Relaxed structures: Pmc21 AlGaN2(100) [wurtzite (11-20)] on Fd-3m Si(110)

3 cells of AlGaN2(100) on 4 of Si(110), with [010] along [001]; the film is strained by +0.6% and −0.1% in the plane and +0.0% along its normal. The learned potential PET-MAD placed the film on the substrate, for up to three pairs of terminations. DFT then relaxed up to 6 Å on each side of the interface, with the rest of the substrate held and the rest of the film rigid, and the same atoms of each slab alone.

The strained slab of Pmc21 AlGaN2(100) [wurtzite (11-20)] alone (36 Al, 36 Ga and 72 N atoms), relaxed in r2SCAN+rVV10:
144
Lattice="0 5.431 0 -15.3612 0 0 0 0 30.24" pbc="T T F"
N -12.434 1.523 6.511
N -7.314 1.524 6.511
N -2.193 1.523 6.511
N -14.994 5.085 6.511
N -9.874 5.085 6.511
N -4.753 5.085 6.511
Ga -14.249 1.337 6.676
Ga -9.129 1.337 6.676
Ga -4.008 1.337 6.676
Ga -11.689 5.271 6.676
Ga -6.568 5.271 6.676
Ga -1.448 5.271 6.676
N -15.038 2.44 8.036
Al -11.81 2.418 8.008
N -9.918 2.44 8.036
Al -6.689 2.418 8.008
N -4.797 2.44 8.036
Al -1.569 2.418 8.008
Al -14.37 4.19 8.008
N -12.478 4.168 8.036
Al -9.25 4.19 8.008
N -7.358 4.168 8.036
Al -4.129 4.19 8.008
N -2.237 4.168 8.036
Ga -14.358 1.495 9.627
N -12.393 1.539 9.617
Ga -9.238 1.495 9.627
N -7.272 1.539 9.617
Ga -4.117 1.495 9.627
N -2.152 1.539 9.617
N -14.953 5.069 9.617
Ga -11.798 5.113 9.627
N -9.833 5.069 9.617
Ga -6.678 5.113 9.627
N -4.712 5.069 9.617
Ga -1.557 5.113 9.627
N -15.027 2.437 11.184
Al -11.803 2.405 11.18
N -9.906 2.437 11.184
Al -6.683 2.405 11.181
N -4.786 2.437 11.184
Al -1.562 2.405 11.181
Al -14.363 4.203 11.18
N -12.466 4.171 11.184
Al -9.243 4.203 11.18
N -7.346 4.171 11.184
Al -4.122 4.203 11.18
N -2.225 4.171 11.184
Ga -14.361 1.502 12.751
N -12.394 1.534 12.752
Ga -9.241 1.502 12.751
N -7.274 1.534 12.752
Ga -4.12 1.502 12.751
N -2.153 1.534 12.752
N -14.953 5.074 12.751
Ga -11.801 5.107 12.751
N -9.833 5.074 12.751
Ga -6.681 5.107 12.751
N -4.713 5.074 12.751
Ga -1.56 5.107 12.751
N -15.015 2.441 14.321
Al -11.796 2.402 14.322
N -9.895 2.441 14.321
Al -6.676 2.402 14.322
N -4.774 2.441 14.321
Al -1.555 2.402 14.322
Al -14.355 4.205 14.322
N -12.453 4.168 14.322
Al -9.235 4.205 14.322
N -7.333 4.168 14.322
Al -4.114 4.205 14.322
N -2.213 4.168 14.322
Ga -14.361 1.502 15.892
N -12.394 1.534 15.893
Ga -9.241 1.502 15.892
N -7.274 1.534 15.893
Ga -4.12 1.502 15.892
N -2.153 1.534 15.893
N -14.953 5.074 15.892
Ga -11.801 5.107 15.892
N -9.833 5.074 15.892
Ga -6.681 5.107 15.892
N -4.713 5.074 15.892
Ga -1.56 5.107 15.892
N -15.015 2.441 17.463
Al -11.796 2.402 17.463
N -9.895 2.441 17.463
Al -6.676 2.402 17.463
N -4.774 2.441 17.463
Al -1.555 2.402 17.463
Al -14.355 4.205 17.463
N -12.453 4.168 17.463
Al -9.235 4.205 17.463
N -7.333 4.168 17.463
Al -4.114 4.205 17.463
N -2.213 4.168 17.463
Ga -14.356 1.502 19.031
N -12.39 1.528 19.027
Ga -9.235 1.502 19.031
N -7.27 1.528 19.027
Ga -4.115 1.502 19.031
N -2.15 1.528 19.027
N -14.948 5.08 19.027
Ga -11.794 5.106 19.03
N -9.828 5.08 19.027
Ga -6.674 5.106 19.03
N -4.708 5.08 19.027
Ga -1.554 5.106 19.03
N -15.013 2.431 20.601
Al -11.793 2.408 20.577
N -9.893 2.431 20.601
Al -6.673 2.408 20.577
N -4.773 2.431 20.601
Al -1.552 2.408 20.577
Al -14.352 4.202 20.578
N -12.452 4.179 20.602
Al -9.232 4.202 20.578
N -7.332 4.179 20.602
Al -4.112 4.202 20.578
N -2.212 4.179 20.602
Ga -14.362 1.49 22.219
N -12.399 1.526 22.167
Ga -9.242 1.49 22.219
N -7.279 1.526 22.167
Ga -4.121 1.49 22.219
N -2.158 1.526 22.167
N -14.959 5.085 22.165
Ga -11.803 5.12 22.219
N -9.839 5.085 22.165
Ga -6.682 5.12 22.219
N -4.718 5.085 22.165
Ga -1.562 5.12 22.219
Al -11.695 2.584 23.518
Al -6.574 2.584 23.518
Al -1.454 2.584 23.518
Al -14.255 4.027 23.515
Al -9.135 4.027 23.515
Al -4.014 4.027 23.515
N -15.054 2.436 23.73
N -9.934 2.436 23.73
N -4.814 2.436 23.73
N -12.494 4.174 23.73
N -7.374 4.174 23.73
N -2.253 4.174 23.73

The interface (36 Al, 36 Ga, 8 H, 72 N and 96 Si atoms), relaxed in r2SCAN+rVV10:
248
Lattice="0 5.431 0 -15.3612 0 0 0 0 56" pbc="T T F"
H -15.353 2.223 7.399
H -11.513 2.223 7.399
H -7.673 2.223 7.399
H -3.832 2.223 7.399
H -13.43 4.58 7.399
H -9.589 4.58 7.399
H -5.749 4.58 7.399
H -1.909 4.58 7.399
Si -13.434 0.02 8.614
Si -9.593 0.02 8.614
Si -5.753 0.02 8.614
Si -1.913 0.02 8.614
Si -15.353 1.355 8.616
Si -11.513 1.355 8.616
Si -7.672 1.355 8.616
Si -3.832 1.355 8.616
Si -15.355 2.723 10.515
Si -11.515 2.723 10.515
Si -7.675 2.723 10.515
Si -3.834 2.723 10.515
Si -13.434 4.077 10.514
Si -9.594 4.077 10.514
Si -5.754 4.077 10.514
Si -1.913 4.077 10.514
Si -13.439 0.004 12.429
Si -9.598 0.004 12.429
Si -5.758 0.004 12.429
Si -1.918 0.004 12.429
Si -15.357 1.359 12.427
Si -11.517 1.359 12.427
Si -7.677 1.359 12.427
Si -3.836 1.359 12.427
Si -11.521 2.716 14.342
Si -7.681 2.716 14.342
Si -3.84 2.716 14.342
Si 0 2.716 14.342
Si -13.441 4.073 14.342
Si -9.601 4.073 14.342
Si -5.76 4.073 14.342
Si -1.92 4.073 14.342
Si -13.441 0 16.262
Si -9.601 0 16.262
Si -5.76 0 16.262
Si -1.92 0 16.262
Si -11.521 1.358 16.262
Si -7.681 1.358 16.262
Si -3.84 1.358 16.262
Si 0 1.358 16.262
Si -11.521 2.716 18.182
Si -7.681 2.716 18.182
Si -3.84 2.716 18.182
Si 0 2.716 18.182
Si -13.441 4.073 18.182
Si -9.601 4.073 18.182
Si -5.76 4.073 18.182
Si -1.92 4.073 18.182
Si -13.441 0 20.102
Si -9.601 0 20.102
Si -5.76 0 20.102
Si -1.92 0 20.102
Si -11.521 1.358 20.102
Si -7.681 1.358 20.102
Si -3.84 1.358 20.102
Si 0 1.358 20.102
Si -11.521 2.716 22.023
Si -7.681 2.716 22.023
Si -3.84 2.716 22.023
Si 0 2.716 22.023
Si -13.441 4.073 22.023
Si -9.601 4.073 22.023
Si -5.76 4.073 22.023
Si -1.92 4.073 22.023
Si -13.441 0 23.943
Si -9.601 0 23.943
Si -5.76 0 23.943
Si -1.92 0 23.943
Si -11.521 1.358 23.943
Si -7.681 1.358 23.943
Si -3.84 1.358 23.943
Si 0 1.358 23.943
Si -11.529 2.745 25.801
Si -7.663 2.746 25.792
Si -9.589 4.062 25.806
Si -3.816 2.711 25.92
Si -0.022 2.716 25.887
Si -13.478 4.073 25.886
Si -5.731 4.076 25.907
Si -1.903 4.114 25.93
Si -11.508 1.266 27.579
Si -7.656 1.346 27.622
Si -9.56 5.386 27.703
Si -13.477 0.045 27.802
Si -5.795 0.005 27.846
Si -3.858 1.328 27.859
Si -15.358 1.459 27.893
Si -1.914 5.428 27.947
Si -11.476 2.571 29.437
Si -7.636 2.622 29.519
Si -9.588 3.884 29.481
Si -13.043 4.176 29.721
Si -15.177 2.786 29.94
Si -2 3.993 29.914
Si -3.592 2.202 30.014
Si -6.168 4.385 29.965
N -15.193 1.525 31.299
N -4.704 1.504 31.343
N -12.651 5.063 31.286
Al -11.675 1.32 31.448
Al -1.753 1.347 31.412
Al -6.676 1.51 31.417
Al -4.23 5.03 31.41
N -2.274 4.953 31.412
N -7.161 5.116 31.385
Al -9.124 5.042 31.489
Al -14.484 5.229 31.525
N -9.904 1.2 31.7
Ga -11.754 4.1 32.886
N -2.178 2.239 33.031
N -12.443 2.267 32.95
Ga -9.203 2.275 33.014
N -7.214 2.313 33.037
Ga -4.138 2.342 33.027
Ga -14.371 2.385 32.967
N -9.802 4.105 33.036
Ga -1.62 4.085 33.032
N -15.027 4.228 32.985
Ga -6.644 4.159 33.017
N -4.681 4.201 33.046
N -15.021 1.406 34.525
Al -11.781 1.408 34.535
N -12.456 5.059 34.487
N -9.899 1.374 34.631
Al -6.676 1.423 34.587
N -4.775 1.389 34.582
Al -1.557 1.397 34.583
Al -9.251 5.043 34.573
Al -14.345 5.069 34.563
N -7.341 5.092 34.567
Al -4.113 5.063 34.599
N -2.218 5.068 34.58
Ga -14.341 2.323 36.127
N -12.392 2.284 36.117
Ga -9.233 2.321 36.147
N -7.262 2.3 36.15
Ga -4.112 2.328 36.146
N -2.141 2.29 36.139
Ga -11.787 4.147 36.107
Ga -6.679 4.149 36.135
Ga -1.544 4.14 36.148
N -14.941 4.183 36.122
N -4.707 4.176 36.148
N -9.831 4.17 36.15
N -15.012 1.383 37.703
Al -11.793 1.421 37.704
N -9.892 1.383 37.703
Al -6.673 1.421 37.704
N -4.771 1.383 37.703
Al -1.552 1.421 37.704
Al -14.354 5.049 37.704
Al -9.234 5.049 37.704
Al -4.114 5.049 37.704
N -12.453 5.087 37.703
N -7.333 5.087 37.703
N -2.212 5.087 37.703
Ga -14.36 2.322 39.274
N -12.392 2.29 39.274
Ga -9.239 2.322 39.274
N -7.271 2.29 39.274
Ga -4.119 2.322 39.274
N -2.151 2.29 39.274
Ga -11.799 4.148 39.274
Ga -6.679 4.148 39.274
Ga -1.558 4.148 39.274
N -14.953 4.18 39.274
N -9.832 4.18 39.274
N -4.712 4.18 39.274
N -15.012 1.383 40.844
Al -11.793 1.421 40.845
N -9.892 1.383 40.844
Al -6.673 1.421 40.845
N -4.771 1.383 40.844
Al -1.552 1.421 40.845
Al -14.354 5.049 40.845
Al -9.234 5.049 40.845
Al -4.114 5.049 40.845
N -12.453 5.087 40.844
N -7.333 5.087 40.844
N -2.212 5.087 40.844
Ga -14.36 2.322 42.415
N -12.392 2.29 42.415
Ga -9.239 2.322 42.415
N -7.271 2.29 42.415
Ga -4.119 2.322 42.415
N -2.151 2.29 42.415
Ga -11.799 4.148 42.415
Ga -6.679 4.148 42.415
Ga -1.558 4.148 42.415
N -14.953 4.18 42.415
N -9.832 4.18 42.415
N -4.712 4.18 42.415
N -15.023 1.386 43.981
Al -11.798 1.418 43.981
N -9.902 1.386 43.981
Al -6.678 1.418 43.981
N -4.782 1.386 43.981
Al -1.558 1.418 43.981
Al -14.358 5.052 43.981
N -12.461 5.083 43.982
Al -9.238 5.052 43.981
N -7.341 5.083 43.982
Al -4.117 5.052 43.981
N -2.221 5.083 43.982
Ga -14.357 2.329 45.527
Ga -9.237 2.329 45.527
Ga -4.116 2.329 45.527
Ga -11.798 4.141 45.53
Ga -6.677 4.141 45.53
Ga -1.557 4.141 45.53
N -12.388 2.282 45.554
N -7.268 2.282 45.554
N -2.147 2.282 45.554
N -14.949 4.188 45.554
N -9.828 4.188 45.554
N -4.708 4.188 45.554
N -15.028 1.39 47.128
N -9.908 1.39 47.128
N -4.788 1.39 47.128
N -12.47 5.081 47.129
N -7.35 5.081 47.129
N -2.229 5.081 47.129
Al -11.801 1.4 47.154
Al -6.681 1.4 47.154
Al -1.56 1.4 47.154
Al -14.363 5.071 47.153
Al -9.243 5.071 47.153
Al -4.122 5.071 47.153
Ga -14.239 2.499 48.475
Ga -9.118 2.499 48.475
Ga -3.998 2.499 48.475
Ga -11.679 3.971 48.477
Ga -6.559 3.971 48.477
Ga -1.438 3.971 48.477
N -12.428 2.291 48.655
N -7.308 2.291 48.655
N -2.187 2.291 48.655
N -14.991 4.178 48.655
N -9.87 4.178 48.655
N -4.75 4.178 48.655

The strained slab of Pmc21 AlGaN2(100) [wurtzite (11-20)] alone (36 Al, 36 Ga and 72 N atoms), relaxed in r2SCAN+rVV10:
144
Lattice="0 5.431 0 -15.3612 0 0 0 0 30.24" pbc="T T F"
N -14.982 1.427 6.5
N -9.862 1.427 6.5
N -4.742 1.427 6.5
N -12.422 5.112 6.501
N -7.302 5.112 6.501
N -2.181 5.112 6.501
Al -11.626 1.275 6.711
Al -6.505 1.275 6.711
Al -1.385 1.275 6.711
Al -14.186 5.263 6.711
Al -9.066 5.263 6.711
Al -3.945 5.264 6.711
Ga -14.296 2.371 8.019
Ga -9.175 2.37 8.019
Ga -4.055 2.371 8.019
Ga -11.736 4.168 8.019
Ga -6.615 4.168 8.019
Ga -1.495 4.168 8.019
N -12.331 2.329 8.072
N -7.211 2.329 8.072
N -2.09 2.329 8.072
N -14.891 4.21 8.071
N -9.771 4.21 8.071
N -4.65 4.21 8.071
N -14.947 1.427 9.636
N -9.827 1.428 9.637
N -4.707 1.428 9.636
N -12.388 5.111 9.636
N -7.268 5.111 9.636
N -2.147 5.111 9.636
Al -11.727 1.451 9.658
Al -6.607 1.451 9.659
Al -1.487 1.451 9.659
Al -14.288 5.088 9.659
Al -9.168 5.088 9.659
Al -4.048 5.088 9.659
N -12.321 2.331 11.213
N -7.201 2.331 11.213
N -2.081 2.331 11.213
Ga -14.286 2.354 11.206
Ga -9.165 2.354 11.206
Ga -4.045 2.354 11.206
N -14.882 4.207 11.214
Ga -11.726 4.184 11.206
N -9.762 4.207 11.213
Ga -6.606 4.184 11.206
N -4.642 4.207 11.214
Ga -1.486 4.185 11.206
N -14.947 1.417 12.778
N -9.827 1.417 12.778
N -4.707 1.417 12.778
Al -11.729 1.455 12.778
Al -6.608 1.455 12.778
Al -1.488 1.455 12.778
Al -14.29 5.083 12.778
N -12.389 5.121 12.778
Al -9.17 5.083 12.778
N -7.268 5.121 12.778
Al -4.049 5.083 12.778
N -2.148 5.121 12.778
N -12.327 2.324 14.349
N -7.207 2.324 14.349
N -2.086 2.324 14.349
Ga -14.295 2.357 14.348
Ga -9.175 2.357 14.348
Ga -4.054 2.357 14.348
N -14.888 4.214 14.349
Ga -11.735 4.182 14.349
N -9.768 4.214 14.349
Ga -6.614 4.182 14.349
N -4.647 4.214 14.349
Ga -1.494 4.182 14.349
N -14.947 1.417 15.919
N -9.827 1.417 15.919
N -4.707 1.417 15.919
Al -11.729 1.455 15.919
Al -6.608 1.455 15.919
Al -1.488 1.455 15.919
Al -14.29 5.083 15.919
N -12.389 5.121 15.919
Al -9.17 5.083 15.919
N -7.268 5.121 15.919
Al -4.049 5.083 15.919
N -2.148 5.121 15.919
N -12.327 2.324 17.49
N -7.207 2.324 17.49
N -2.086 2.324 17.49
Ga -14.295 2.357 17.49
Ga -9.175 2.357 17.49
Ga -4.054 2.357 17.49
N -14.888 4.214 17.49
Ga -11.735 4.182 17.49
N -9.768 4.214 17.49
Ga -6.614 4.182 17.49
N -4.647 4.214 17.49
Ga -1.494 4.182 17.49
N -14.958 1.42 19.056
N -9.838 1.42 19.056
N -4.718 1.42 19.056
Al -11.734 1.452 19.056
Al -6.614 1.452 19.056
Al -1.493 1.452 19.056
Al -14.293 5.086 19.055
N -12.397 5.118 19.057
Al -9.173 5.086 19.055
N -7.277 5.118 19.057
Al -4.053 5.086 19.055
N -2.156 5.118 19.057
N -12.324 2.317 20.628
N -7.203 2.317 20.628
N -2.083 2.317 20.628
Ga -14.293 2.364 20.602
Ga -9.172 2.364 20.602
Ga -4.052 2.364 20.602
N -14.884 4.222 20.628
Ga -11.733 4.176 20.604
N -9.764 4.222 20.628
Ga -6.613 4.176 20.604
N -4.644 4.222 20.628
Ga -1.492 4.176 20.604
N -14.964 1.425 22.203
Al -11.736 1.434 22.228
N -9.844 1.425 22.203
Al -6.616 1.434 22.228
N -4.723 1.425 22.203
Al -1.496 1.434 22.228
Al -14.299 5.105 22.228
N -12.406 5.116 22.204
Al -9.178 5.105 22.228
N -7.285 5.116 22.204
Al -4.058 5.105 22.228
N -2.165 5.116 22.204
Ga -14.174 2.534 23.549
Ga -9.054 2.534 23.549
Ga -3.934 2.534 23.549
Ga -11.615 4.006 23.552
Ga -6.494 4.006 23.552
Ga -1.374 4.006 23.552
N -12.364 2.325 23.729
N -7.243 2.325 23.729
N -2.123 2.325 23.729
N -14.926 4.212 23.73
N -9.806 4.212 23.73
N -4.685 4.212 23.73
